Relaxed structures from a DFT study of these cases:
- an O vacancy with added 2 H near the interface of amorphous Al2O3 on amorphous In3GaZn2O8
- an O vacancy near the interface of amorphous Al2O3 on amorphous In3GaZn2O8

They can include metastable forms and reference structures, such as a clean host or a free molecule. Learned potentials proposed many of the starting structures, and made any amorphous part.

A periodic cell (Al52Ga10H2In30O157Zn20, charge +2), relaxed in r2SCAN:
271
Lattice="11 0 0 0 11 0 0 0 26.1985" pbc="T T T"
O 0.329 10.08 0.218
O 7.537 9.485 0.265
In 8.243 3.52 0.396
In 2.554 3.743 0.65
O 5.541 7.166 0.623
Zn 6.915 0.248 0.798
Zn 3.594 0.34 0.77
O 9.248 5.178 0.994
Ga 5.734 5.278 1.038
In 3.467 7.457 1.097
In 9.398 9.12 1.086
O 5.981 3.203 1.157
O 1.32 7.748 1.171
O 3.86 5.214 1.424
In 0.102 6.039 1.408
Zn 0.043 2.421 1.628
O 9.174 2.237 1.715
O 3.279 9.678 1.74
O 3.311 2.029 1.933
Zn 1.342 9.725 1.96
O 1.048 3.967 2.276
O 5.855 0.126 2.44
O 9.461 7.498 2.417
O 0.864 0.786 2.568
O 8.88 10.517 2.6
O 6.554 5.624 2.74
Zn 8.49 5.723 2.692
In 5.348 2.135 2.795
O 3.959 7.263 3.157
Zn 4.129 5.188 3.409
Ga 10.345 0.097 3.535
Ga 2.348 1.511 3.467
Zn 8.881 2.736 3.531
O 0.582 6.504 3.62
In 4.308 9.446 3.554
O 0.274 9.445 3.667
O 7.178 1.962 3.961
O 9.466 4.508 4.012
Ga 10.236 7.746 4.116
In 7.287 10.697 4.127
O 4.715 3.526 4.239
O 6.189 8.925 4.171
O 3.517 0.319 4.308
In 0.661 4.427 4.318
Zn 2.325 7.113 4.257
In 6.461 6.894 4.506
O 10.065 1.525 4.623
O 2.659 5.281 4.811
O 1.785 2.548 4.889
O 8.585 7.138 5.019
O 2.981 8.67 5.236
Zn 1.236 9.493 5.386
In 6.341 2.868 5.634
O 6.907 4.971 5.636
O 8.876 10.18 5.576
O 10.908 8.096 5.93
O 6.347 0.445 5.99
In 8.993 5.033 6.041
Zn 4.321 0.439 6.054
In 3.197 3.821 6.096
O 5.253 6.948 6.217
O 0.121 4.816 6.34
In 9.159 1.064 6.469
Zn 1.236 1.532 6.514
O 4.553 2.306 6.625
O 8.151 2.96 6.799
In 8.924 8.419 6.808
O 1.416 10.613 6.908
Zn 0.433 6.556 7.087
In 3.884 8.14 7.098
Zn 5.924 5.482 7.239
O 10.692 1.743 7.602
O 2.149 2.838 7.713
O 9.409 6.46 7.666
O 4.335 10.193 7.653
O 4.204 4.716 7.932
O 1.84 7.737 7.975
O 7.249 8.754 7.993
In 6.464 10.725 7.982
Ga 1.026 9.459 8.248
O 8.33 0.585 8.388
In 4.037 2.642 8.672
O 10.261 9.243 8.826
In 7.734 2.784 8.871
O 6.813 4.924 8.93
O 5.904 1.664 8.996
In 0.399 3.016 9.022
O 4.501 7.621 9.148
Zn 8.673 5.601 9.217
O 9.466 3.849 9.664
In 6.52 8.051 9.813
In 3.976 10.266 9.769
In 4.756 5.47 9.853
O 1.957 9.675 9.912
Zn 2.343 7.531 9.964
In 9.327 0.1 10.107
O 3.228 1.21 10.074
O 5.964 10.046 10.203
Ga 10.124 8.099 10.328
O 1.792 3.792 10.358
O 8.468 7.221 10.382
O 10.863 1.403 10.474
O 0.5 6.955 10.609
O 4.638 3.462 10.665
Zn 1.484 0.447 10.796
O 7.948 1.695 10.868
Zn 5.959 1.781 10.983
O 3.176 6.238 11.178
Ga 3.002 2.773 11.41
O 5.969 6.493 11.453
O 9.879 9.57 11.506
In 9.314 2.947 11.772
In 1.32 5.342 11.762
Zn 7.925 6.37 12.109
H 5.78 7.96 12.247
O 2.058 1.474 12.389
O 10.908 3.973 12.464
O 8.074 4.536 12.547
O 5.194 1.369 12.69
O 3.064 4.097 12.814
In 4.54 5.611 12.886
O 5.79 8.661 12.937
Zn 5.061 10.473 13.065
Ga 9.935 9.013 13.287
O 9.935 1.513 13.374
O 8.571 7.725 13.376
In 2.49 9.574 13.426
Ga 0.739 1.412 13.635
H 4.474 7.936 13.629
O 0.639 8.367 13.665
O 5.688 4.163 13.975
O 0.985 5.639 14.02
O 3.788 7.298 13.951
Ga 5.817 2.276 14.147
Al 10.938 4.249 14.184
Al 7.603 4.316 14.234
O 7.597 2.54 14.529
Zn 2.85 3.523 14.508
O 1.211 10.923 14.543
In 7.123 8.614 14.614
O 6.276 10.538 14.658
O 0.98 2.902 14.789
O 9.356 9.952 14.807
Al 0.731 7.111 14.908
O 9.421 4.57 14.987
In 9.016 1.119 15.229
O 7.269 5.761 15.335
O 3.006 9.304 15.558
O 5.155 1.694 15.839
O 10.166 7.283 15.774
Al 3.647 7.622 15.923
Al 8.94 6.01 15.976
O 5.62 7.728 15.959
O 4.022 5.801 16.066
O 1.899 6.926 16.17
Al 1.802 10.478 16.195
Al 6.044 0.157 16.271
Al 9.753 8.984 16.294
O 2.964 3.524 16.374
Al 5.746 5.884 16.401
O 8.071 8.507 16.635
O 10.315 2.109 16.674
Al 1.122 2.615 16.682
Al 2.377 5.271 16.727
O 7.726 0.472 16.783
O 2.023 1.113 16.823
O 0.271 9.71 16.917
Al 4.549 2.92 17.006
O 0.599 4.359 17.024
O 5.761 4.191 17.194
Al 9.727 3.61 17.447
O 5.441 9.909 17.369
O 8.861 5.19 17.528
Al 6.516 8.325 17.494
O 8.018 2.918 17.88
O 3.819 7.802 17.883
O 6.603 6.437 17.973
Al 7.244 4.501 18.141
O 2.574 10.254 18.164
Al 7.867 1.255 18.372
O 4.181 2.036 18.447
Al 4.08 9.443 18.385
O 2.492 5.348 18.475
Al 2.504 1.105 18.694
O 1.379 2.59 18.697
Al 0.809 9.642 18.66
Al 2.687 7.007 18.986
Al 1.054 4.42 19.108
O 6.428 0.634 19.184
O 10.19 3.527 19.213
O 1.296 8.031 19.174
O 6.778 8.602 19.242
O 10.124 9.134 19.269
O 9.305 0.9 19.352
O 0.792 0.247 19.527
Al 10.852 1.869 19.546
O 10.983 5.8 19.457
Al 7.172 6.87 19.706
O 7.478 4.79 19.888
Al 10.627 7.487 19.931
Al 5.035 1.583 19.988
Al 9.389 5.095 20.002
O 8.88 6.87 20.061
O 4.495 9.404 20.161
Al 6.338 10.038 20.323
Al 9.435 10.376 20.273
O 3.311 0.907 20.387
O 3.399 6.819 20.573
O 1.806 4.327 20.887
O 5.894 6.439 20.877
O 5.879 2.881 20.963
O 7.934 10.258 21.087
O 0.433 1.935 21.254
Al 6.096 4.684 21.335
Al 4.79 7.803 21.33
O 5.523 0.416 21.404
Al 0.932 0.221 21.471
O 2.044 9.85 21.541
Al 3.754 10.52 21.502
O 0.113 7.467 21.642
O 9.807 4.67 21.659
Al 2.904 5.521 21.65
O 10.384 10.442 21.733
O 6.134 8.833 21.974
Al 1.342 3.125 22.101
O 4.326 4.607 22.209
Al 6.472 1.725 22.308
Al 1.667 8.186 22.404
Al 0.075 5.791 22.555
O 3.586 8.312 22.602
O 8.137 2.309 22.689
Al 7.524 9.603 22.677
O 7.149 4.881 22.834
O 1.851 6.328 22.81
O 2.738 2.44 23.003
Al 8.778 4.102 22.989
O 0.613 4.072 23.344
O 3.942 10.939 23.309
O 0.987 0.454 23.426
Al 10.416 10.022 23.434
Al 4.109 3.433 23.524
O 8.947 8.919 23.48
O 6.998 0.108 23.582
O 5.555 2.42 23.691
O 9.792 5.905 23.803
Al 2.617 0.892 23.893
O 0.713 8.838 23.871
O 4.963 6.452 24.075
Al 6.512 5.781 24.242
Al 4.1 7.92 24.226
Al 8.501 1.503 24.26
Al 9.206 7.399 24.438
Al 5.375 10.813 24.357
O 9.802 0.335 24.574
O 9.31 3.367 24.605
O 5.344 9.11 24.83
O 7.51 7.132 24.855
Al 0.036 3.872 24.976
O 3.976 3.399 25.307
Al 0.495 0.623 25.373
O 2.772 8.051 25.355
O 2.314 0.638 25.568
Al 5.657 2.6 25.595
O 6.558 4.612 25.574
Al 0.983 8.426 25.632
O 7.427 1.794 25.657
O 5.157 0.777 25.837
O 10.231 7.782 25.815
Al 6.509 8.227 25.841
O 0.426 2.349 25.869
O 1.007 4.967 25.973

A periodic cell (Al52Ga10H2In30O157Zn20, charge +2), relaxed in r2SCAN:
271
Lattice="11 0 0 0 11 0 0 0 26.1985" pbc="T T T"
O 0.324 10.065 0.222
O 7.537 9.475 0.261
In 8.242 3.515 0.395
In 2.562 3.767 0.631
O 5.549 7.161 0.616
Zn 6.906 0.235 0.787
Zn 3.587 0.352 0.772
O 9.239 5.175 1.01
Ga 5.741 5.277 1.036
O 5.985 3.21 1.148
In 3.481 7.46 1.098
In 9.397 9.11 1.076
O 1.33 7.738 1.173
O 3.864 5.226 1.421
In 0.095 6.043 1.415
Zn 0.062 2.475 1.604
O 9.203 2.239 1.704
O 3.285 9.678 1.728
O 3.31 2.061 1.906
Zn 1.352 9.708 1.953
O 1.06 4.008 2.283
O 5.848 0.124 2.434
O 9.454 7.504 2.425
O 0.883 0.824 2.52
O 8.876 10.519 2.581
Zn 8.474 5.735 2.7
In 5.343 2.142 2.781
O 6.541 5.637 2.752
O 3.977 7.275 3.165
Ga 10.366 0.141 3.443
Ga 2.341 1.57 3.446
Zn 4.14 5.199 3.41
Zn 8.901 2.767 3.512
In 4.32 9.481 3.538
O 0.582 6.54 3.638
O 0.263 9.478 3.645
O 7.191 2.011 3.894
O 9.469 4.534 4.018
Ga 10.213 7.77 4.128
In 7.3 10.724 4.098
O 4.707 3.53 4.222
Zn 2.332 7.145 4.248
O 6.181 8.952 4.205
O 3.505 0.364 4.256
In 0.671 4.467 4.327
In 6.447 6.916 4.528
O 10.068 1.513 4.585
O 2.681 5.323 4.84
O 1.79 2.592 4.885
O 8.563 7.163 5.038
O 2.978 8.72 5.206
Zn 1.22 9.524 5.367
In 6.355 2.892 5.594
O 6.883 4.997 5.646
O 8.771 10.194 5.661
O 6.319 0.548 5.87
O 10.866 8.153 5.923
Zn 4.292 0.537 5.986
In 8.979 5.037 6.05
In 3.199 3.873 6.14
O 0.116 4.858 6.333
O 5.305 7.005 6.307
In 9.219 1.089 6.449
Zn 1.253 1.582 6.516
O 4.563 2.373 6.628
O 8.164 2.963 6.76
In 8.889 8.43 6.859
O 1.368 10.657 6.883
Zn 0.416 6.6 7.045
In 3.9 8.234 7.067
Zn 5.92 5.473 7.272
O 4.407 10.291 7.531
O 10.702 1.866 7.566
O 2.158 2.877 7.726
O 9.374 6.472 7.67
In 6.523 10.806 7.803
O 1.823 7.781 7.876
O 4.228 4.727 8.026
O 7.243 8.86 8.128
Ga 0.996 9.501 8.23
O 8.388 0.596 8.368
In 4.024 2.549 8.688
O 10.243 9.231 8.83
O 5.953 1.606 8.935
In 7.794 2.75 8.86
O 6.869 4.803 8.903
In 0.417 3.04 9.068
Zn 8.68 5.598 9.245
O 4.413 8.071 9.206
In 4.02 10.178 9.647
O 9.484 3.851 9.696
Zn 2.337 7.563 9.806
O 1.915 9.681 9.866
O 3.289 1.071 9.97
In 4.915 5.192 9.955
In 6.532 8.188 9.958
In 9.36 0.093 10.117
O 10.904 1.395 10.433
O 1.856 3.768 10.391
O 8.526 7.214 10.411
Ga 10.168 8.093 10.351
O 0.569 6.974 10.626
O 5.908 10.113 10.629
Zn 1.564 0.509 10.691
O 4.663 3.263 10.7
Zn 5.978 1.611 10.939
O 7.984 1.657 10.864
O 3.233 6.295 10.968
O 6.088 6.455 11.167
O 9.875 9.553 11.53
Ga 3.046 2.887 11.608
In 9.289 2.931 11.841
In 1.377 5.338 11.756
Zn 7.984 6.321 12.119
H 3.256 9.59 12.157
O 2.156 1.431 12.344
O 10.84 4.093 12.441
In 4.516 6.959 12.438
O 7.945 4.488 12.57
O 5.276 1.221 12.691
Zn 5.628 10.357 12.721
O 3.012 4.314 12.822
O 5.682 8.489 13.005
O 10.037 1.445 13.309
Ga 9.858 9.022 13.315
O 8.537 7.701 13.4
Ga 0.853 1.484 13.613
In 2.345 9.479 13.616
O 0.54 8.38 13.801
H 2.539 6.54 13.974
O 3.204 7.268 13.997
O 0.948 5.736 14.067
Ga 5.892 2.011 14.215
O 5.641 3.868 14.219
Al 10.973 4.28 14.173
Al 7.499 4.205 14.259
O 7.688 2.416 14.475
Zn 3.768 4.25 14.525
In 7.017 8.485 14.625
O 6.436 10.513 14.633
O 1.291 10.983 14.583
O 0.969 2.939 14.733
O 9.387 9.954 14.845
O 9.419 4.555 14.969
Al 0.616 7.124 15.06
In 9.12 1.079 15.212
O 7.213 5.702 15.33
O 2.987 9.303 15.622
O 5.234 1.546 15.937
O 10.068 7.272 15.888
O 3.972 5.756 15.966
Al 8.891 5.94 15.97
Al 3.57 7.61 16.01
O 5.518 7.653 15.966
Al 6.158 0.045 16.288
O 3.007 3.504 16.296
O 1.842 6.891 16.28
Al 9.671 9.004 16.35
Al 1.798 10.508 16.275
Al 5.712 5.824 16.413
Al 1.184 2.634 16.514
O 7.976 8.502 16.617
O 10.363 2.082 16.663
Al 2.311 5.178 16.744
O 7.83 0.377 16.816
O 2.024 1.136 16.877
O 0.248 9.703 16.93
Al 4.53 2.823 16.992
O 0.624 4.322 17.022
O 5.71 4.152 17.222
Al 9.736 3.556 17.438
O 5.437 9.837 17.364
O 8.834 5.125 17.523
Al 6.464 8.262 17.513
O 8.007 2.856 17.859
O 3.797 7.769 17.903
O 6.574 6.4 17.964
Al 7.224 4.424 18.139
O 2.557 10.236 18.164
Al 7.88 1.202 18.378
Al 4.065 9.426 18.396
O 4.167 2.008 18.476
O 2.51 5.304 18.486
Al 2.492 1.122 18.728
Al 0.79 9.62 18.674
O 1.392 2.585 18.798
Al 2.658 6.965 19.001
Al 1.075 4.376 19.139
O 6.423 0.585 19.178
O 10.168 3.496 19.209
O 1.282 8.011 19.183
O 6.762 8.549 19.255
O 10.102 9.104 19.267
O 9.306 0.882 19.381
O 0.781 0.218 19.547
O 10.993 5.762 19.451
Al 10.856 1.853 19.56
Al 7.164 6.816 19.703
O 7.463 4.752 19.879
Al 10.617 7.449 19.926
Al 5.031 1.541 19.995
Al 9.391 5.053 19.986
O 8.877 6.824 20.039
O 4.488 9.374 20.162
Al 6.337 9.998 20.326
Al 9.435 10.354 20.284
O 3.304 0.87 20.414
O 3.388 6.797 20.584
O 1.798 4.323 20.921
O 5.884 6.401 20.876
O 5.876 2.843 20.968
O 7.932 10.223 21.09
O 0.412 1.909 21.283
Al 6.088 4.647 21.332
Al 4.791 7.773 21.331
O 5.526 0.377 21.409
Al 0.925 0.197 21.476
O 2.03 9.821 21.55
Al 3.746 10.476 21.517
O 0.107 7.434 21.637
O 9.8 4.648 21.655
Al 2.904 5.507 21.675
O 10.381 10.411 21.744
O 6.136 8.799 21.978
Al 1.336 3.1 22.11
O 4.325 4.58 22.215
Al 6.474 1.69 22.308
Al 1.657 8.165 22.406
Al 0.076 5.766 22.551
O 3.588 8.309 22.596
O 8.136 2.285 22.69
Al 7.522 9.577 22.683
O 7.145 4.856 22.828
O 1.852 6.322 22.829
O 2.729 2.413 23.013
Al 8.77 4.074 22.979
O 0.613 4.061 23.344
O 3.936 10.919 23.318
O 0.976 0.421 23.44
Al 10.418 10.01 23.447
Al 4.108 3.399 23.518
O 8.948 8.905 23.493
O 6.999 0.089 23.584
O 5.553 2.387 23.691
O 9.801 5.885 23.808
Al 2.606 0.865 23.897
O 0.705 8.81 23.875
O 4.969 6.452 24.058
Al 6.513 5.77 24.229
Al 4.103 7.918 24.22
Al 8.499 1.489 24.265
Al 9.215 7.38 24.438
Al 5.373 10.809 24.359
O 9.797 0.322 24.588
O 9.303 3.355 24.602
O 7.515 7.118 24.847
O 5.347 9.104 24.829
Al 0.026 3.876 24.97
O 3.983 3.398 25.299
Al 0.488 0.617 25.383
O 2.778 8.044 25.355
O 2.305 0.625 25.574
Al 5.66 2.597 25.591
O 6.561 4.607 25.565
Al 0.987 8.407 25.633
O 7.425 1.784 25.662
O 5.155 0.772 25.84
O 10.236 7.757 25.825
Al 6.515 8.216 25.829
O 0.43 2.352 25.854
O 0.995 4.968 25.973

A periodic cell (Al52Ga10H2In30O157Zn20, charge +2), relaxed in r2SCAN:
271
Lattice="11 0 0 0 11 0 0 0 26.1985" pbc="T T T"
O 0.327 10.074 0.223
O 7.532 9.476 0.261
In 8.244 3.516 0.383
In 2.558 3.763 0.627
O 5.551 7.16 0.619
Zn 6.895 0.234 0.785
Zn 3.584 0.355 0.772
O 9.247 5.173 0.998
Ga 5.735 5.274 1.03
O 5.98 3.208 1.144
In 3.484 7.463 1.097
In 9.398 9.125 1.068
O 1.335 7.746 1.175
O 3.86 5.224 1.423
In 0.096 6.053 1.404
Zn 0.057 2.481 1.601
O 9.197 2.244 1.702
O 3.281 9.681 1.729
O 3.303 2.06 1.915
Zn 1.349 9.72 1.955
O 1.063 4.004 2.288
O 5.834 0.132 2.433
O 9.448 7.512 2.412
O 0.875 0.834 2.526
O 8.868 10.528 2.579
O 6.545 5.628 2.739
Zn 8.475 5.739 2.682
In 5.336 2.15 2.777
O 3.978 7.272 3.167
Ga 10.355 0.154 3.445
Zn 4.113 5.189 3.411
Ga 2.33 1.579 3.458
Zn 8.886 2.776 3.505
In 4.309 9.488 3.54
O 0.572 6.542 3.628
O 0.253 9.488 3.644
O 7.182 2.016 3.9
O 9.462 4.539 4.008
Ga 10.206 7.776 4.111
In 7.286 10.734 4.09
O 4.686 3.523 4.228
Zn 2.32 7.143 4.232
O 6.174 8.959 4.196
O 3.471 0.354 4.273
In 0.658 4.468 4.325
In 6.431 6.916 4.494
O 10.061 1.53 4.586
O 2.663 5.322 4.843
O 1.777 2.594 4.909
O 8.549 7.17 5.019
O 2.951 8.718 5.198
Zn 1.202 9.538 5.374
In 6.325 2.89 5.595
O 6.873 4.992 5.626
O 8.75 10.225 5.657
O 6.272 0.551 5.853
O 10.848 8.161 5.909
Zn 4.249 0.525 6.007
In 8.96 5.05 6.033
In 3.171 3.878 6.161
O 0.095 4.869 6.329
O 5.29 6.996 6.263
In 9.211 1.118 6.45
Zn 1.237 1.596 6.549
O 4.532 2.363 6.645
O 8.13 2.973 6.773
In 8.873 8.444 6.824
O 1.365 10.667 6.898
Zn 0.388 6.612 7.042
In 3.874 8.203 7.037
Zn 5.911 5.479 7.248
O 4.403 10.252 7.548
O 10.683 1.881 7.596
O 9.35 6.489 7.659
O 2.138 2.883 7.775
In 6.51 10.812 7.773
O 1.79 7.795 7.877
O 4.197 4.739 7.981
O 7.238 8.875 8.097
Ga 0.986 9.52 8.25
O 8.362 0.61 8.355
In 4.017 2.544 8.705
O 10.217 9.254 8.808
In 7.758 2.763 8.869
O 6.815 4.857 8.912
O 5.94 1.592 8.968
In 0.4 3.057 9.108
O 4.432 7.937 9.124
Zn 8.664 5.581 9.213
O 9.45 3.846 9.703
In 4.02 10.087 9.664
Zn 2.208 7.562 9.817
In 4.785 5.323 9.897
In 6.476 8.086 9.85
O 1.913 9.656 9.9
O 3.348 1.008 9.954
In 9.367 0.106 10.083
Ga 10.054 8.104 10.313
O 10.932 1.375 10.439
O 1.82 3.861 10.431
O 8.421 7.191 10.38
O 0.418 6.946 10.569
Zn 1.632 0.572 10.711
O 4.622 3.347 10.669
O 5.832 9.918 10.746
O 7.965 1.642 10.858
Zn 5.939 1.64 10.954
O 3.107 6.349 10.966
O 5.943 6.45 11.291
O 9.8 9.556 11.491
Ga 3.041 3.048 11.632
In 1.254 5.419 11.799
In 9.255 2.88 11.871
Zn 7.921 6.272 12.089
O 2.192 1.578 12.346
H 6.198 8.085 12.337
H 3.509 9.98 12.343
O 10.854 3.964 12.432
O 7.962 4.471 12.595
O 5.281 1.239 12.69
In 4.294 6.494 12.69
O 3.168 4.512 12.846
Zn 5.404 10.315 12.77
O 5.627 8.291 13.086
O 10.059 1.411 13.335
O 8.464 7.744 13.302
Ga 9.856 9.02 13.274
Ga 0.885 1.484 13.618
O 0.558 8.412 13.697
In 2.453 9.427 13.654
O 0.817 5.703 13.939
O 3.189 7.46 14.059
Ga 5.89 2.038 14.201
O 5.653 3.897 14.224
Al 10.935 4.222 14.163
Al 7.526 4.199 14.292
O 7.691 2.395 14.454
Zn 3.763 4.221 14.612
O 6.308 10.43 14.614
O 1.336 10.976 14.555
O 1.003 2.944 14.743
In 7.086 8.483 14.692
O 9.354 9.914 14.828
Al 0.736 7.113 14.912
O 9.404 4.489 15.002
In 9.13 1.062 15.222
O 7.251 5.713 15.342
O 3.016 9.354 15.716
O 10.134 7.255 15.762
O 5.221 1.558 15.916
Al 3.558 7.61 15.925
O 3.999 5.764 15.952
Al 8.946 5.939 15.967
O 5.567 7.661 15.984
Al 6.108 0.035 16.263
O 3.017 3.511 16.323
O 1.829 6.861 16.251
Al 9.736 8.95 16.314
Al 1.798 10.525 16.268
Al 5.732 5.843 16.422
Al 1.188 2.632 16.533
O 10.37 2.073 16.662
O 8.047 8.457 16.659
O 7.784 0.384 16.773
Al 2.308 5.194 16.751
O 2.034 1.14 16.883
O 0.258 9.71 16.926
Al 4.547 2.826 17.009
O 0.624 4.317 17.028
O 5.725 4.157 17.22
Al 9.747 3.559 17.431
O 5.46 9.834 17.383
O 8.862 5.141 17.53
Al 6.495 8.26 17.531
O 8.016 2.863 17.836
O 3.798 7.753 17.88
O 6.591 6.392 17.983
Al 7.243 4.439 18.137
O 2.559 10.251 18.208
Al 7.873 1.201 18.349
Al 4.058 9.408 18.369
O 4.174 2.004 18.481
O 2.515 5.3 18.489
Al 2.497 1.116 18.739
Al 0.801 9.619 18.679
O 1.394 2.581 18.796
Al 2.671 6.965 18.992
Al 1.082 4.373 19.145
O 6.43 0.594 19.177
O 10.168 3.493 19.208
O 1.29 8.004 19.179
O 6.782 8.545 19.268
O 10.117 9.1 19.276
O 9.301 0.876 19.353
O 0.003 5.757 19.463
O 0.77 0.219 19.554
Al 10.851 1.851 19.557
Al 7.179 6.814 19.717
O 7.476 4.744 19.884
Al 10.628 7.447 19.931
Al 5.036 1.54 19.999
Al 9.401 5.048 19.992
O 8.889 6.819 20.052
O 4.494 9.371 20.15
Al 6.34 10.001 20.319
Al 9.438 10.355 20.275
O 3.304 0.88 20.427
O 3.398 6.794 20.578
O 1.809 4.318 20.921
O 5.894 6.399 20.883
O 5.878 2.843 20.97
O 7.935 10.228 21.087
O 0.408 1.913 21.283
Al 6.093 4.645 21.333
Al 4.797 7.776 21.321
O 5.529 0.374 21.407
Al 0.924 0.199 21.474
O 2.029 9.822 21.55
Al 3.746 10.472 21.51
O 0.114 7.434 21.643
O 9.805 4.645 21.663
Al 2.912 5.507 21.671
O 10.377 10.418 21.744
O 6.139 8.799 21.979
Al 1.341 3.098 22.11
O 4.332 4.58 22.217
Al 6.473 1.687 22.305
Al 1.662 8.165 22.405
Al 0.085 5.765 22.556
O 3.593 8.309 22.591
O 8.137 2.275 22.686
Al 7.528 9.576 22.677
O 7.152 4.85 22.829
O 1.863 6.322 22.827
O 2.733 2.411 23.012
Al 8.769 4.053 22.971
O 0.624 4.062 23.345
O 3.938 10.914 23.315
O 0.976 0.424 23.441
Al 10.421 10.009 23.444
Al 4.11 3.398 23.517
O 8.951 8.904 23.492
O 7.005 0.087 23.587
O 5.555 2.384 23.69
O 9.825 5.889 23.824
Al 2.61 0.863 23.894
O 0.71 8.814 23.876
O 4.974 6.451 24.065
Al 6.519 5.768 24.228
Al 4.106 7.915 24.215
Al 8.489 1.47 24.261
Al 9.223 7.381 24.441
Al 5.374 10.804 24.356
O 9.797 0.319 24.59
O 9.303 3.354 24.597
O 7.522 7.115 24.849
O 5.349 9.101 24.827
Al 0.022 3.888 24.966
O 3.984 3.398 25.299
Al 0.489 0.625 25.378
O 2.783 8.046 25.354
O 2.307 0.632 25.573
Al 5.659 2.593 25.588
O 6.564 4.606 25.564
Al 0.993 8.415 25.633
O 7.423 1.782 25.66
O 5.153 0.769 25.837
O 10.24 7.766 25.828
Al 6.516 8.212 25.827
O 0.429 2.36 25.853
O 0.999 4.972 25.974
